Relaxed structures: Fd-3m ScNi2(110) on Fd-3m YNi2(110)

1 cell of ScNi2(110) on 1 of YNi2(110), with [1-10] along [1-10]; the film is strained by +3.9% and +3.9% in the plane and −2.6% along its normal. The learned potential PET-MAD placed the film on the substrate, for up to three pairs of terminations. DFT then relaxed up to 6 Å on each side of the interface, with the rest of the substrate held and the rest of the film rigid, and the same atoms of each slab alone.

The interface (40 Ni, 10 Sc and 10 Y atoms), relaxed in r2SCAN+rVV10:
60
Lattice="5.0211 0 0 0 7.101 0 0 0 35.84" pbc="T T F"
Ni 2.516 2.611 6.638
Ni 0.003 6.273 6.637
Y 0.004 3.391 7.268
Y 2.516 5.486 7.267
Ni 1.255 0.889 7.793
Ni 3.766 0.889 7.792
Ni 2.51 2.728 8.924
Ni 0 6.15 8.922
Y 0.001 1.818 10.107
Ni 1.255 4.44 10.096
Ni 3.764 4.438 10.097
Y 2.513 7.058 10.106
Ni 2.51 2.669 11.385
Ni 0 6.208 11.383
Ni 1.255 0.888 12.612
Ni 3.766 0.888 12.612
Y 0 3.55 12.612
Y 2.511 5.326 12.612
Ni 2.511 2.664 13.856
Ni 0.001 6.211 13.856
Y 0.001 1.775 15.119
Ni 1.256 4.437 15.115
Ni 3.767 4.437 15.115
Y 2.512 7.1 15.12
Ni 2.513 2.652 16.347
Ni 0.002 6.22 16.346
Ni 1.258 0.885 17.645
Ni 3.768 0.885 17.645
Y 0.003 3.527 17.641
Y 2.514 5.342 17.637
Ni 2.514 2.628 18.823
Ni 0.003 6.243 18.823
Sc 2.513 0.065 20.052
Sc 0.003 1.704 20.056
Ni 1.259 4.436 20.07
Ni 3.769 4.435 20.07
Ni 2.514 2.648 21.185
Ni 0.003 6.223 21.184
Ni 1.258 0.884 22.369
Ni 3.769 0.885 22.369
Sc 0.007 3.584 22.355
Sc 2.517 5.291 22.354
Ni 2.513 2.654 23.544
Ni 0.003 6.216 23.544
Sc 2.515 0.033 24.687
Sc 0.005 1.74 24.686
Ni 1.262 4.439 24.689
Ni 3.769 4.432 24.687
Ni 2.514 2.646 25.884
Ni 0.002 6.223 25.883
Sc 0.01 3.609 26.915
Sc 2.521 5.263 26.915
Ni 1.256 0.883 27.027
Ni 3.768 0.887 27.028
Ni 2.511 2.514 28.343
Ni 5.021 6.355 28.345
Ni 1.257 4.439 29.011
Ni 3.768 4.43 29.008
Sc 0.007 1.865 29.221
Sc 2.515 7.004 29.224

The slab of Fd-3m YNi2(110) alone (20 Ni and 10 Y atoms), relaxed in r2SCAN+rVV10:
30
Lattice="5.0211 0 0 0 7.101 0 0 0 25.6" pbc="T T F"
Ni 2.516 2.611 7.259
Ni 0.003 6.273 7.257
Y 0.004 3.391 7.888
Y 2.516 5.486 7.887
Ni 1.255 0.889 8.414
Ni 3.766 0.889 8.412
Ni 2.51 2.728 9.544
Ni 0 6.15 9.543
Y 0.001 1.818 10.727
Ni 1.255 4.44 10.716
Ni 3.764 4.438 10.717
Y 2.513 7.058 10.727
Ni 2.51 2.669 12.005
Ni 0 6.208 12.004
Ni 1.255 0.888 13.233
Ni 3.766 0.888 13.233
Y 0 3.55 13.233
Y 2.511 5.326 13.233
Ni 2.511 2.701 14.501
Ni 0 6.174 14.501
Y 0.001 1.789 15.671
Y 2.512 7.085 15.672
Ni 1.256 4.437 15.825
Ni 3.767 4.438 15.825
Ni 2.511 2.743 17.061
Ni 0.001 6.132 17.061
Ni 1.256 0.886 17.954
Ni 3.767 0.888 17.955
Y 0.004 3.332 18.328
Y 2.514 5.543 18.329

The strained slab of Fd-3m ScNi2(110) alone (20 Ni and 10 Sc atoms), relaxed in r2SCAN+rVV10:
30
Lattice="5.0211 0 0 0 7.101 0 0 0 24" pbc="T T F"
Ni 2.515 2.492 6.879
Ni 0.006 6.38 6.879
Sc 0.005 1.823 7.792
Sc 2.515 7.047 7.791
Ni 1.259 4.436 8.014
Ni 3.77 4.435 8.014
Ni 2.514 2.641 9.093
Ni 0.003 6.229 9.093
Ni 1.258 0.884 10.244
Ni 3.769 0.885 10.244
Sc 0.004 3.576 10.245
Sc 2.515 5.296 10.245
Ni 2.512 2.651 11.433
Ni 0.002 6.218 11.433
Sc 2.514 0.032 12.576
Sc 0.005 1.739 12.575
Ni 1.262 4.439 12.578
Ni 3.768 4.431 12.576
Ni 2.513 2.646 13.773
Ni 0.002 6.223 13.771
Sc 0.01 3.609 14.803
Sc 2.521 5.262 14.804
Ni 1.255 0.882 14.916
Ni 3.767 0.886 14.917
Ni 2.511 2.513 16.232
Ni 5.02 6.354 16.233
Ni 1.257 4.438 16.9
Ni 3.768 4.429 16.897
Sc 0.006 1.865 17.11
Sc 2.515 7.003 17.113

The interface (40 Ni, 10 Sc and 10 Y atoms), relaxed in r2SCAN+rVV10:
60
Lattice="5.0211 0 0 0 7.101 0 0 0 38.4" pbc="T T F"
Ni 2.517 2.671 7.38
Y 0.005 3.332 8.056
Y 2.517 5.503 8.112
Ni 1.251 0.883 8.545
Ni 3.77 0.885 8.545
Ni 0.001 6.11 9.482
Ni 2.511 2.714 9.649
Y 0.002 1.809 10.847
Ni 1.252 4.45 10.766
Ni 3.767 4.448 10.767
Y 2.513 7.068 10.836
Ni 2.511 2.682 12.097
Ni 0.001 6.202 12.055
Ni 1.255 0.888 13.313
Ni 3.766 0.888 13.313
Y 0 3.55 13.313
Y 2.511 5.326 13.313
Ni 0 6.208 14.547
Ni 2.511 2.665 14.56
Y 0.001 1.774 15.819
Ni 1.256 4.436 15.814
Ni 3.766 4.436 15.814
Y 2.512 7.099 15.82
Ni 2.512 2.651 17.049
Ni 0.001 6.221 17.036
Ni 1.257 0.885 18.346
Ni 3.766 0.885 18.346
Y 0.002 3.526 18.341
Y 2.512 5.34 18.336
Ni 2.512 2.629 19.529
Ni 0.001 6.238 19.506
Sc 2.512 0.064 20.756
Sc 0.001 1.706 20.762
Ni 1.258 4.438 20.774
Ni 3.768 4.437 20.774
Ni 2.513 2.651 21.892
Ni 0.002 6.238 21.86
Ni 1.258 0.889 23.074
Ni 3.768 0.89 23.074
Sc 0.007 3.591 23.065
Sc 2.517 5.292 23.066
Ni 0.002 6.205 24.21
Ni 2.513 2.659 24.259
Sc 2.515 0.037 25.4
Sc 0.004 1.743 25.4
Ni 1.257 4.446 25.4
Ni 3.772 4.438 25.402
Ni 0.001 6.246 26.531
Ni 2.513 2.67 26.611
Ni 1.265 0.895 27.746
Ni 3.76 0.898 27.747
Sc 0.008 3.583 27.702
Sc 2.518 5.28 27.674
Ni 0.002 6.247 28.836
Ni 2.513 2.546 29.074
Ni 1.261 4.455 29.844
Ni 3.766 4.451 29.846
Sc 0.008 1.774 30.05
Sc 2.521 6.957 30.106
Ni 0.008 6.38 31.044

The slab of Fd-3m YNi2(110) alone (20 Ni and 10 Y atoms), relaxed in r2SCAN+rVV10:
30
Lattice="5.0211 0 0 0 7.101 0 0 0 25.6" pbc="T T F"
Ni 2.517 2.671 6.858
Y 0.005 3.332 7.534
Y 2.517 5.503 7.59
Ni 1.251 0.883 8.023
Ni 3.77 0.885 8.023
Ni 0.001 6.11 8.96
Ni 2.511 2.714 9.127
Ni 1.252 4.45 10.244
Ni 3.767 4.448 10.245
Y 0.002 1.809 10.325
Y 2.513 7.068 10.314
Ni 0.001 6.202 11.533
Ni 2.511 2.682 11.575
Ni 1.255 0.888 12.791
Ni 3.766 0.888 12.791
Y 0 3.55 12.791
Y 2.511 5.326 12.791
Ni 2.512 2.688 14.04
Ni 0.001 6.194 14.059
Y 0.002 1.798 15.25
Y 2.512 7.063 15.274
Ni 1.252 4.438 15.355
Ni 3.772 4.438 15.356
Ni 2.514 2.695 16.497
Ni 0.003 6.115 16.63
Ni 1.256 0.874 17.568
Ni 3.774 0.875 17.567
Y 0.006 3.332 18.011
Y 2.517 5.459 17.964
Ni 2.516 2.632 18.773

The strained slab of Fd-3m ScNi2(110) alone (20 Ni and 10 Sc atoms), relaxed in r2SCAN+rVV10:
30
Lattice="5.0211 0 0 0 7.101 0 0 0 25.6" pbc="T T F"
Ni 0.006 6.355 7.127
Sc 2.515 6.938 8.103
Sc 0.005 1.761 8.155
Ni 1.26 4.455 8.342
Ni 3.768 4.453 8.341
Ni 2.513 2.57 9.166
Ni 0.002 6.24 9.34
Ni 1.267 0.889 10.454
Ni 3.759 0.889 10.454
Sc 0.003 3.583 10.493
Sc 2.514 5.271 10.54
Ni 2.512 2.655 11.624
Ni 0.002 6.228 11.644
Sc 2.515 0.034 12.812
Sc 0.004 1.741 12.812
Ni 1.257 4.443 12.812
Ni 3.772 4.435 12.814
Ni 0.001 6.243 13.943
Ni 2.513 2.668 14.023
Sc 0.008 3.581 15.114
Sc 2.518 5.277 15.086
Ni 1.265 0.893 15.158
Ni 3.76 0.896 15.158
Ni 0.002 6.244 16.248
Ni 2.513 2.544 16.486
Ni 3.766 4.448 17.258
Ni 1.261 4.453 17.256
Sc 0.008 1.772 17.462
Sc 2.521 6.954 17.518
Ni 0.008 6.378 18.456

The interface (40 Ni, 10 Sc and 10 Y atoms), relaxed in r2SCAN+rVV10:
60
Lattice="5.0211 0 0 0 7.101 0 0 0 35.84" pbc="T T F"
Y 0.008 1.999 6.624
Y 2.517 6.879 6.63
Ni 1.252 4.44 7.036
Ni 3.764 4.433 7.038
Ni 2.51 2.558 7.915
Ni 5.021 6.317 7.916
Ni 1.252 0.886 9.158
Ni 3.766 0.89 9.157
Y 0.003 3.53 9.3
Y 2.514 5.344 9.301
Ni 2.512 2.635 10.481
Ni 0.001 6.241 10.484
Y 2.511 0 11.734
Y 0 1.775 11.734
Ni 1.255 4.438 11.734
Ni 3.766 4.438 11.734
Ni 2.521 2.676 12.95
Ni 0.009 6.222 12.974
Ni 1.262 0.892 14.213
Ni 3.77 0.895 14.205
Y 0.029 3.603 14.172
Y 2.54 5.453 14.387
Ni 2.511 2.627 15.388
Ni 0.013 6.209 15.495
Y 4.961 1.799 16.661
Ni 3.82 4.347 16.683
Ni 1.276 4.404 16.692
Y 2.534 6.882 17.38
Ni 2.372 2.604 17.782
Ni 0.044 6.022 17.954
Ni 2.949 4.594 18.871
Ni 0.568 1.056 19.02
Sc 0.477 3.832 19.449
Sc 2.997 1.863 20.093
Ni 1.621 6.281 20.097
Ni 4.117 6.385 20.092
Ni 2.921 4.521 21.194
Ni 0.394 0.983 21.282
Sc 0.368 5.326 22.253
Sc 2.879 0.006 22.416
Ni 1.655 2.749 22.378
Ni 4.183 2.756 22.392
Ni 0.394 0.98 23.582
Ni 2.903 4.518 23.55
Sc 2.909 1.896 24.701
Sc 0.399 3.602 24.7
Ni 1.656 6.302 24.703
Ni 4.163 6.294 24.701
Ni 0.396 0.985 25.897
Ni 2.908 4.509 25.898
Sc 2.915 0.024 26.929
Sc 0.404 5.472 26.928
Ni 1.65 2.746 27.041
Ni 4.162 2.749 27.042
Ni 0.394 1.117 28.358
Ni 2.905 4.377 28.357
Ni 1.651 6.302 29.025
Ni 4.162 6.293 29.022
Sc 2.909 1.766 29.238
Sc 0.401 3.728 29.235

The slab of Fd-3m YNi2(110) alone (20 Ni and 10 Y atoms), relaxed in r2SCAN+rVV10:
30
Lattice="5.0211 0 0 0 7.101 0 0 0 25.6" pbc="T T F"
Y 0.008 1.999 7.26
Y 2.517 6.879 7.266
Ni 1.252 4.44 7.672
Ni 3.764 4.433 7.674
Ni 2.51 2.558 8.551
Ni 5.021 6.317 8.552
Ni 1.252 0.886 9.794
Ni 3.766 0.89 9.794
Y 0.003 3.53 9.936
Y 2.514 5.344 9.937
Ni 2.512 2.635 11.117
Ni 0.001 6.241 11.12
Y 2.511 0 12.37
Y 0 1.775 12.37
Ni 1.255 4.438 12.37
Ni 3.766 4.438 12.37
Ni 2.511 2.652 13.621
Ni 0 6.224 13.622
Ni 1.256 0.887 14.899
Ni 3.767 0.887 14.899
Y 0.001 3.509 14.867
Y 2.511 5.367 14.866
Ni 2.512 2.616 16.096
Ni 0.001 6.26 16.096
Ni 1.257 4.438 17.209
Ni 3.768 4.438 17.209
Y 0.002 1.913 17.653
Y 2.513 6.964 17.651
Ni 2.513 2.703 18.385
Ni 0.002 6.174 18.385
